Relaxed surfaces of AtCuGa15As15 (Cm)

Miller indices refer to the conventional cell with roughly a = 13.9 Å, b = 16.1 Å, c = 6.6 Å, beta = 90.0°. A slab's termination, or an adsorbate's site, needn't be the most stable one. Unless it was free, the lattice is the bulk crystal's, which may come from another functional.

A (010) slab (30 As, 2 At, 2 Cu and 30 Ga atoms), relaxed in r2SCAN:
64
Lattice="6.6218 0 0 -0.0016 13.9508 0 0 0 30.6421" pbc="T T F"
As 4.193 13.93 7.084
As 0.821 2.44 7.208
Ga 6.449 0.348 7.834
Ga 3.058 1.952 7.874
Ga 3.323 12.444 8.787
As 0.781 5.985 9.055
As 4.16 10.195 9.059
As 0.943 12.695 9.205
Ga 0.191 3.604 9.303
As 4.261 3.565 9.281
Ga 3.029 5.629 9.702
Ga 6.393 10.688 9.708
Ga 0.089 6.917 11.207
Ga 3.348 9.367 11.223
Cu 0.508 13.9 11.213
As 0.842 2.289 11.275
Ga 3.222 2.673 11.35
As 4.21 7.024 11.291
As 0.872 9.275 11.342
At 4.266 13.922 11.305
Ga 0.107 3.492 13.258
As 0.883 5.832 13.286
Ga 3.355 5.857 13.3
As 4.218 10.379 13.319
As 0.839 12.766 13.267
As 4.239 3.545 13.372
Ga 0.086 10.449 13.384
Ga 3.209 12.57 13.629
As 4.23 0.004 15.347
As 0.873 2.282 15.268
Ga 3.332 2.294 15.306
Ga 0.093 6.92 15.346
As 4.23 6.979 15.295
Ga 3.332 9.269 15.336
Ga 0.092 13.895 15.296
As 0.872 9.258 15.374
Ga 3.21 5.594 17.014
As 4.219 3.404 17.323
Ga 0.086 3.474 17.258
As 4.238 10.521 17.27
Ga 3.354 12.832 17.342
As 0.84 5.79 17.375
Ga 0.106 10.467 17.384
As 0.883 12.808 17.356
As 0.873 2.299 19.3
At 4.266 6.946 19.337
Ga 3.221 9.648 19.292
As 4.211 0.049 19.351
Ga 3.349 2.392 19.419
Cu 0.509 6.925 19.43
As 0.841 9.265 19.367
Ga 0.088 13.892 19.435
Ga 6.394 3.712 20.934
Ga 3.028 12.604 20.941
Ga 0.191 10.58 21.339
As 0.944 5.719 21.437
As 4.26 10.54 21.361
As 4.161 3.219 21.583
As 0.78 12.961 21.587
Ga 3.324 5.468 21.855
Ga 6.448 7.324 22.808
Ga 3.057 8.928 22.768
As 0.821 9.415 23.434
As 4.194 6.955 23.558

A (100) slab (30 As, 2 At, 2 Cu and 30 Ga atoms), relaxed in r2SCAN with the first 32 atoms held:
64
Lattice="6.6218 0 0 0 16.0969 0 0 0 26.1734" pbc="T T F"
Ga 0.064 1.973 10.729
As 4.198 2.051 10.702
As 4.198 14.046 10.702
Ga 0.064 14.123 10.729
Ga 0.057 5.994 10.762
As 4.19 6.014 10.839
Ga 0.057 10.103 10.762
As 4.19 10.083 10.839
Ga 3.18 0 11.521
As 0.814 0 11.936
As 0.838 3.983 11.944
Ga 3.299 3.992 11.948
As 0.834 8.048 11.903
Ga 3.297 8.048 11.929
As 0.838 12.114 11.944
Ga 3.299 12.105 11.948
As 4.201 4.047 14.236
Ga 0.04 8.048 14.225
As 4.182 8.048 14.229
As 4.201 12.05 14.236
Cu 0.474 0 14.252
At 4.243 0 14.251
Ga 0.064 4.002 14.282
Ga 0.064 12.095 14.282
As 0.811 1.995 15.426
As 0.862 6.044 15.377
Ga 3.33 6.047 15.364
As 0.862 10.053 15.377
Ga 3.33 10.05 15.364
As 0.811 14.102 15.426
Ga 3.177 2.34 15.627
Ga 3.177 13.757 15.627
As 4.072 0 7.048
As 4.085 3.989 7.05
As 4.085 12.108 7.05
At 4.033 8.048 7.07
Ga 6.309 0 7.785
Ga 6.326 4.003 7.833
Ga 6.326 12.094 7.833
Cu 6.568 8.048 7.871
Ga 3.445 1.997 8.334
Ga 3.445 14.1 8.334
As 0.919 1.991 8.379
As 0.847 6.013 8.435
As 0.847 10.084 8.435
As 0.919 14.106 8.379
Ga 3.268 5.677 8.589
Ga 3.268 10.42 8.589
As 4.219 6.038 17.709
As 4.219 10.059 17.709
As 4.226 2.043 17.846
Ga 0.167 2.053 17.794
Ga 0.148 6.039 17.758
Ga 0.148 10.057 17.758
Ga 0.167 14.044 17.794
As 4.226 14.054 17.846
Ga 2.988 8.048 18.316
Ga 2.961 0 18.365
Ga 2.972 4.071 18.433
Ga 2.972 12.026 18.433
As 0.727 0 19.078
As 0.724 4.065 19.13
As 0.751 8.048 19.054
As 0.724 12.032 19.13

A (130) slab (45 As, 3 At, 3 Cu and 45 Ga atoms), relaxed in r2SCAN with the first 44 atoms held:
96
Lattice="6.6218 0 0 -0.0024 22.4206 0 0 0 29.7085" pbc="T T F"
As 0.861 6.164 11.573
Ga 3.329 6.174 11.567
Cu 0.472 22.404 11.803
At 4.241 22.406 11.802
As 0.837 10.108 12.265
Ga 3.298 10.101 12.258
Ga 0.064 3.98 12.38
As 4.198 4.033 12.443
As 0.86 14.124 12.84
Ga 3.328 14.137 12.838
As 4.2 7.945 13.028
Ga 0.063 7.918 13.087
As 0.833 18.086 13.464
Ga 3.296 18.062 13.473
As 4.197 11.961 13.622
Ga 0.063 11.963 13.704
As 0.808 22.024 14.086
Ga 0.038 15.918 14.297
As 4.181 15.915 14.299
Ga 3.174 21.96 14.481
As 0.838 3.567 14.692
Ga 3.299 3.567 14.702
As 4.189 19.809 14.981
Ga 0.055 19.888 14.972
Ga 3.176 7.26 15.121
As 0.81 7.571 15.371
Ga 0.064 1.392 15.549
As 4.201 1.451 15.574
Ga 3.179 11.932 15.831
As 0.813 11.544 15.98
Ga 0.057 5.392 16.144
As 4.19 5.328 16.191
As 0.86 15.563 16.581
Ga 3.328 15.574 16.575
Cu 0.473 9.383 16.811
At 4.242 9.385 16.81
As 0.836 19.507 17.273
Ga 3.297 19.5 17.266
Ga 0.063 13.38 17.388
As 4.197 13.433 17.451
As 0.862 1.103 17.848
Ga 3.33 1.116 17.846
As 4.199 17.345 18.036
Ga 0.062 17.318 18.095
As 0.775 0.807 7.122
As 0.727 4.808 7.58
As 4.175 20.914 7.847
Ga 3.028 0.612 7.869
Ga 2.967 4.681 8.294
As 0.741 8.731 8.283
Ga 6.44 21.486 8.477
As 4.224 2.617 8.621
Ga 0.155 2.663 8.648
As 0.745 12.634 8.92
Ga 2.976 8.599 9.009
Ga 0.147 6.541 9.231
As 4.221 6.528 9.262
As 0.76 16.58 9.481
Ga 2.979 12.521 9.651
Ga 0.14 10.467 9.918
Ga 3.176 20.257 9.943
As 4.218 10.457 9.959
Ga 2.997 16.47 10.224
As 0.829 20.513 10.41
Ga 0.147 14.425 10.492
As 4.228 14.415 10.525
Ga 3.176 2.509 10.863
As 0.799 2.153 10.962
Ga 0.074 18.282 11.096
As 4.189 18.37 11.16
As 0.856 5.045 18.453
Ga 3.332 5.159 18.508
As 4.186 21.348 18.646
Ga 0.053 21.357 18.709
As 0.921 8.996 19.137
As 4.179 2.954 19.27
Ga 0.05 2.89 19.366
Ga 6.362 6.95 19.454
Ga 3.308 8.927 19.66
As 0.896 12.939 19.697
Ga 3.407 12.948 19.76
Ga 6.343 10.842 20.041
As 4.127 6.721 20.225
Ga 3.257 16.625 20.178
As 0.84 16.938 20.397
Ga 6.326 14.839 20.604
As 4.121 10.861 20.86
Ga 3.249 21.281 20.909
As 0.827 20.992 21.02
Ga 3.066 2.125 21.258
Cu 6.568 18.88 21.255
As 4.084 14.687 21.37
As 0.802 2.784 21.711
Ga 6.417 0.606 21.787
At 4.029 18.745 22.054
As 4.14 0.419 22.568
